Relaxed point defects in SnSiGe6 (I-42m)

Each is one defect in a periodic cell, named by the atoms that it adds and removes. Nearby atoms may have rearranged, and its site needn't be the most stable one. Unless it was free, the lattice is the bulk crystal's, which may come from another functional.

One interstitial Ge atom (Ge97Si16Sn16, charge +2), relaxed in r2SCAN+rVV10:
129
Lattice="0 -11.4766 -11.4327 -11.4766 0 -11.4327 11.4766 0 -11.4327" pbc="T T T"
Ge 0.009 -8.611 -31.376
Ge -1.352 -10.162 -30.028
Sn -2.863 -8.602 -28.579
Sn 2.879 -8.618 -28.578
Si 0.005 -5.744 -28.565
Ge -4.387 -10.134 -27.128
Ge 1.351 -10.13 -27.116
Ge -1.339 -7.087 -27.117
Ge -2.866 -11.474 -25.722
Ge 2.874 -11.475 -25.717
Ge -5.723 -8.602 -25.727
Ge 0.005 -8.609 -25.718
Ge 5.74 -8.615 -25.725
Ge -2.862 -5.741 -25.718
Ge 2.878 -5.748 -25.72
Ge 0.006 -2.893 -25.732
Ge -7.252 -9.956 -24.351
Ge -1.529 -9.945 -24.333
Ge 4.211 -9.944 -24.33
Ge -4.196 -7.273 -24.331
Ge 1.54 -7.275 -24.331
Ge -1.522 -4.216 -24.329
Sn -5.727 -11.472 -22.869
Sn 0.007 -11.47 -22.874
Sn 5.746 -11.472 -22.88
Si -8.563 -8.616 -22.855
Si -2.862 -8.609 -22.856
Si 2.876 -8.608 -22.856
Si 8.583 -8.604 -22.854
Sn 0.007 -5.748 -22.872
Si -2.87 -2.892 -22.858
Si 2.886 -2.893 -22.854
Sn 0.01 -0.126 -22.879
Ge -4.205 -9.952 -21.407
Ge 1.531 -9.952 -21.408
Ge 7.261 -9.965 -21.393
Ge -7.244 -7.253 -21.394
Ge -1.52 -7.264 -21.407
Ge 4.219 -7.265 -21.406
Ge -4.218 -4.225 -21.402
Ge 1.531 -4.226 -21.409
Ge -1.548 -1.564 -21.376
Ge -9.871 -10.052 -21.34
Ge 2.878 -11.472 -20.01
Ge -5.725 -8.612 -20.003
Ge 0.005 -8.608 -20.009
Ge 5.741 -8.604 -20.004
Ge -8.589 -5.734 -19.998
Ge -2.865 -5.742 -20.007
Ge 2.876 -5.741 -20.005
Ge -5.732 -2.869 -20.006
Ge 0.01 -2.89 -20
Ge 5.744 -2.87 -19.997
Ge -2.871 -0.007 -20.001
Ge 8.548 -5.651 -19.921
Ge 2.941 -0.085 -19.925
Ge -7.05 -10.131 -18.596
Ge -1.328 -10.14 -18.622
Ge 4.414 -10.146 -18.62
Ge -10.108 -7.06 -18.596
Ge -4.396 -7.073 -18.615
Ge 1.344 -7.08 -18.621
Ge 7.065 -7.085 -18.593
Ge -7.061 -4.398 -18.611
Ge -1.336 -4.409 -18.614
Ge 4.406 -4.404 -18.617
Ge 1.328 -1.364 -18.593
Ge -4.398 -1.343 -18.612
Sn -2.863 -8.614 -17.17
Sn 2.884 -8.604 -17.172
Si 0.013 -5.74 -17.15
Sn -2.861 -2.872 -17.161
Sn 2.891 -2.869 -17.151
Si -5.732 -5.741 -17.14
Si 5.744 -5.728 -17.136
Si -5.73 -0.002 -17.143
Si 0.012 -0.001 -17.131
Si 5.749 -0.01 -17.137
Ge 1.383 -10.155 -15.717
Ge -4.394 -10.123 -15.706
Ge -7.075 -7.085 -15.693
Ge -1.362 -7.063 -15.714
Ge 4.411 -7.094 -15.705
Ge -10.112 -4.404 -15.697
Ge -4.391 -4.386 -15.7
Ge 1.336 -4.371 -15.708
Ge 7.095 -4.396 -15.684
Ge -7.069 -1.357 -15.701
Ge -1.35 -1.341 -15.698
Ge 4.398 -1.34 -15.683
Ge 0.014 -8.607 -14.362
Ge 2.944 -5.646 -14.361
Ge 8.548 -0.095 -14.363
Ge -2.874 -5.732 -14.3
Ge -5.732 -2.872 -14.29
Ge 5.745 -2.869 -14.297
Ge 0.008 -2.849 -14.298
Ge -8.586 -0.01 -14.3
Ge -1.592 -10.032 -12.963
Ge 1.615 -7.188 -12.959
Ge -4.204 -7.263 -12.918
Ge -7.254 -4.22 -12.905
Ge -1.56 -4.168 -12.936
Ge 4.231 -4.183 -12.887
Ge -9.899 -1.576 -12.939
Ge 7.261 -1.557 -12.888
Ge -4.206 -1.527 -12.906
Ge 1.537 -1.526 -12.897
Ge -0.003 -8.605 -11.44
Sn -5.732 -5.75 -11.436
Sn 5.747 -5.744 -11.447
Sn 0.01 -5.617 -11.446
Si -2.869 -2.851 -11.42
Si 2.885 -2.849 -11.425
Ge -4.229 -4.197 -9.992
Ge -7.237 -1.543 -9.992
Ge -1.515 -1.514 -9.977
Ge 4.232 -1.513 -9.972
Ge -1.589 -7.162 -9.899
Ge 1.566 -4.179 -9.942
Ge 0.005 -2.851 -8.569
Ge -2.864 0 -8.573
Ge -1.308 -4.378 -7.161
Ge -4.391 -1.338 -7.183
Ge 1.356 -1.334 -7.183
Sn -2.872 -2.872 -5.721
Sn 2.876 -2.873 -5.727
Si 0.007 -0.002 -5.72
Ge -1.316 -1.369 -4.278

One interstitial Sn atom (Ge96Si16Sn17, charge +2), relaxed in r2SCAN+rVV10:
129
Lattice="0 -11.4766 -11.4327 -11.4766 0 -11.4327 11.4766 0 -11.4327" pbc="T T T"
Ge -1.478 -10.261 -30.037
Ge 0.009 -8.596 -28.608
Ge -4.434 -10.161 -27.091
Ge 1.426 -10.2 -27.032
Ge -1.443 -7.007 -27.038
Ge 2.867 -5.727 -25.705
Ge -0.011 -8.603 -25.648
Ge -7.255 -9.953 -24.355
Ge -1.558 -9.965 -24.302
Ge 4.223 -9.919 -24.308
Ge -4.232 -7.288 -24.31
Ge 1.541 -7.244 -24.303
Ge -1.525 -4.179 -24.305
Si -8.575 -8.611 -22.898
Si 8.569 -8.604 -22.894
Sn -0.015 -5.729 -22.856
Si 2.856 -2.873 -22.854
Si -2.875 -8.601 -22.84
Si 2.86 -8.607 -22.841
Ge -9.835 -10.073 -21.518
Ge -4.213 -9.966 -21.408
Ge 1.516 -9.95 -21.395
Ge 7.233 -9.926 -21.418
Ge -7.24 -7.284 -21.424
Ge -1.529 -7.257 -21.396
Ge 4.2 -7.246 -21.407
Ge -4.216 -4.217 -21.401
Ge 1.511 -4.208 -21.402
Ge -1.524 -1.525 -21.414
Ge 2.864 -11.474 -19.999
Ge -5.72 -8.605 -20.008
Ge -0.006 -8.603 -19.997
Ge 5.708 -8.605 -20.008
Ge -2.874 -5.734 -19.997
Ge 2.853 -5.73 -20.004
Ge -0.017 -2.868 -20.003
Ge 5.732 -2.87 -20.009
Ge 2.898 -0.041 -20.008
Ge -7.034 -10.179 -18.65
Ge -1.338 -10.14 -18.614
Ge 4.383 -10.13 -18.608
Ge -4.397 -7.076 -18.608
Ge 1.324 -7.065 -18.612
Ge 7.028 -7.037 -18.649
Ge -9.995 -6.939 -18.609
Ge -7.037 -4.374 -18.603
Ge -1.344 -4.397 -18.61
Ge 4.383 -4.387 -18.622
Ge -4.443 -1.354 -18.604
Ge 1.332 -1.34 -18.627
Sn -2.868 -8.609 -17.154
Sn 2.846 -8.602 -17.153
Sn -2.87 -2.857 -17.162
Sn -8.482 -8.62 -17.143
Sn 8.476 -8.594 -17.144
Si -5.72 -5.731 -17.136
Si -0.011 -5.734 -17.135
Si 5.708 -5.723 -17.136
Sn 2.851 -2.867 -17.147
Si -0.003 -0.041 -17.111
Si 5.758 -0.014 -17.135
Ge -4.388 -10.131 -15.691
Ge 1.335 -10.133 -15.689
Ge -1.354 -7.081 -15.69
Ge 4.376 -7.083 -15.695
Ge -7.056 -7.048 -15.656
Ge -10.122 -4.374 -15.665
Ge -4.384 -4.376 -15.688
Ge 1.338 -4.396 -15.686
Ge 7.06 -4.372 -15.707
Ge -7.099 -1.356 -15.687
Ge -1.361 -1.358 -15.661
Ge 4.404 -1.363 -15.705
Ge -5.734 -8.608 -14.295
Ge -0.007 -8.604 -14.295
Ge 5.726 -8.599 -14.296
Ge -2.873 -5.733 -14.29
Ge 2.862 -5.74 -14.285
Ge -5.742 -2.867 -14.289
Ge 0 -2.87 -14.288
Ge 5.734 -2.866 -14.281
Ge -2.881 -0.005 -14.275
Ge 8.605 0 -14.286
Ge 8.52 -5.664 -14.2
Ge 2.949 -0.064 -14.2
Ge -1.536 -9.938 -12.904
Ge -4.227 -7.261 -12.918
Ge 1.526 -7.277 -12.903
Ge -7.273 -4.196 -12.892
Ge -1.542 -4.189 -12.911
Ge 4.201 -4.209 -12.901
Ge 1.52 -1.551 -12.875
Ge -9.942 -1.544 -12.912
Ge -4.215 -1.535 -12.89
Ge 7.264 -1.525 -12.898
Sn 0.003 -5.711 -11.478
Sn -5.749 -5.737 -11.443
Sn 5.736 -5.725 -11.439
Si -2.871 -2.865 -11.422
Si 2.879 -2.871 -11.419
Si 8.59 -2.86 -11.416
Sn -5.744 0.001 -11.437
Sn 0.004 -0.001 -11.426
Sn 5.731 -0.004 -11.434
Ge -1.643 -7.146 -10.08
Ge -4.239 -4.196 -9.985
Ge 1.515 -4.206 -9.987
Ge -7.252 -1.545 -9.984
Ge -1.526 -1.524 -9.974
Ge 4.207 -1.517 -9.966
Sn 0.003 -8.607 -8.701
Ge -2.906 -5.695 -8.578
Ge 2.985 -5.652 -8.645
Ge 0.005 -2.865 -8.575
Ge 5.737 -2.865 -8.582
Ge 8.492 -0.072 -8.637
Ge -2.866 -0.003 -8.57
Ge -1.34 -4.397 -7.2
Ge -4.396 -1.35 -7.191
Ge 1.333 -1.336 -7.18
Si -0.006 -5.691 -5.681
Sn -2.863 -2.87 -5.72
Sn 2.862 -2.871 -5.731
Si -0.005 -0.002 -5.707
Si 5.708 -0.002 -5.707
Ge -1.348 -1.344 -4.257
Ge -0.006 -2.863 -2.856
Ge 2.861 -0.001 -2.861
Sn -0.014 -0.027 -0.046

One interstitial Si atom (Ge96Si17Sn16, charge +2), relaxed in r2SCAN+rVV10:
129
Lattice="0 -11.4766 -11.4327 -11.4766 0 -11.4327 11.4766 0 -11.4327" pbc="T T T"
Ge 0.009 -8.613 -31.38
Ge -1.354 -10.163 -30.028
Sn 2.877 -8.618 -28.577
Si 0.002 -5.744 -28.563
Ge -4.391 -10.135 -27.126
Ge 1.35 -10.131 -27.115
Ge -1.342 -7.088 -27.116
Ge -2.869 -11.473 -25.72
Ge -5.728 -8.602 -25.725
Ge 0.004 -8.609 -25.717
Ge 5.741 -8.615 -25.723
Ge -2.865 -5.741 -25.718
Ge 2.876 -5.747 -25.719
Ge 0.004 -2.892 -25.731
Ge -7.26 -9.953 -24.347
Ge -1.532 -9.944 -24.332
Ge 4.211 -9.945 -24.328
Ge -4.2 -7.272 -24.33
Ge 1.539 -7.275 -24.331
Ge -1.525 -4.216 -24.329
Sn -5.733 -11.471 -22.868
Sn 0.003 -11.47 -22.873
Sn 5.747 -11.472 -22.878
Si -8.583 -8.616 -22.854
Si -2.865 -8.609 -22.855
Si 2.874 -8.609 -22.855
Si 8.599 -8.608 -22.855
Sn 5.744 -5.75 -22.868
Sn 0.004 -5.748 -22.872
Si -2.872 -2.892 -22.858
Si 2.884 -2.891 -22.852
Sn 0.008 -0.115 -22.878
Ge -9.899 -10.032 -21.359
Ge -4.208 -9.954 -21.405
Ge 1.529 -9.953 -21.406
Ge 7.265 -9.965 -21.393
Ge -7.252 -7.256 -21.395
Ge -1.522 -7.264 -21.407
Ge 4.218 -7.265 -21.405
Ge -4.221 -4.226 -21.403
Ge 1.528 -4.227 -21.409
Ge -1.55 -1.562 -21.378
Ge 2.877 -11.473 -20.009
Ge -5.729 -8.613 -20.003
Ge 0.004 -8.608 -20.008
Ge 5.74 -8.604 -20.004
Ge -8.589 -5.735 -19.997
Ge -2.867 -5.742 -20.007
Ge 2.874 -5.741 -20.004
Ge -5.734 -2.87 -20.005
Ge 0.009 -2.889 -20
Ge 5.74 -2.869 -19.997
Ge -2.873 -0.009 -19.999
Ge 8.551 -5.659 -19.925
Ge 2.925 -0.071 -19.932
Ge -7.055 -10.132 -18.597
Ge -1.33 -10.14 -18.621
Ge 4.412 -10.147 -18.618
Ge -10.109 -7.058 -18.596
Ge -4.399 -7.073 -18.616
Ge 1.342 -7.081 -18.619
Ge 7.062 -7.086 -18.592
Ge -7.061 -4.398 -18.61
Ge -1.339 -4.409 -18.614
Ge 4.404 -4.404 -18.616
Ge 1.326 -1.362 -18.593
Ge -4.401 -1.345 -18.611
Sn -2.868 -8.615 -17.169
Sn 2.882 -8.603 -17.169
Sn -2.862 -2.871 -17.16
Sn 2.887 -2.87 -17.151
Sn 8.601 -2.871 -17.153
Sn 8.61 -8.604 -17.146
Si -5.733 -5.742 -17.139
Si 0.01 -5.741 -17.149
Si 5.74 -5.728 -17.133
Si -5.731 -0.002 -17.142
Si 0.01 -0.002 -17.129
Si 5.744 -0.01 -17.136
Ge 1.379 -10.155 -15.715
Ge -4.396 -10.125 -15.703
Ge -7.076 -7.085 -15.691
Ge -1.364 -7.066 -15.712
Ge 4.405 -7.092 -15.7
Ge -10.113 -4.404 -15.696
Ge -4.392 -4.386 -15.7
Ge 1.335 -4.374 -15.705
Ge 7.091 -4.395 -15.683
Ge -7.071 -1.357 -15.7
Ge -1.353 -1.341 -15.695
Ge 4.396 -1.343 -15.683
Ge 0.01 -8.608 -14.353
Ge 8.552 -0.088 -14.354
Ge -2.875 -5.733 -14.299
Ge 2.931 -5.656 -14.348
Ge -5.733 -2.872 -14.289
Ge 0.007 -2.85 -14.297
Ge 5.742 -2.87 -14.294
Ge -8.588 -0.01 -14.3
Ge 2.874 0.001 -14.283
Ge -1.569 -10.019 -12.949
Ge -4.2 -7.265 -12.914
Ge 1.587 -7.209 -12.941
Ge -7.256 -4.219 -12.904
Ge -1.562 -4.17 -12.935
Ge 4.226 -4.186 -12.886
Ge -9.902 -1.573 -12.937
Ge 7.261 -1.556 -12.888
Ge -4.209 -1.526 -12.904
Ge 1.535 -1.526 -12.895
Si -0.03 -8.592 -11.434
Sn 5.741 -5.746 -11.445
Sn 0.009 -5.624 -11.446
Si -2.872 -2.852 -11.418
Si 2.883 -2.849 -11.424
Ge -4.23 -4.199 -9.991
Ge -7.243 -1.538 -9.99
Ge -1.517 -1.515 -9.975
Ge 4.231 -1.514 -9.97
Ge -1.571 -7.178 -9.909
Ge 1.565 -4.18 -9.94
Ge 0.002 -2.852 -8.567
Ge -2.866 -0.001 -8.571
Ge -1.31 -4.379 -7.16
Ge -4.396 -1.338 -7.182
Ge 1.354 -1.334 -7.181
Sn 2.875 -2.873 -5.726
Si 0.003 -0.002 -5.718
Ge -1.32 -1.368 -4.274
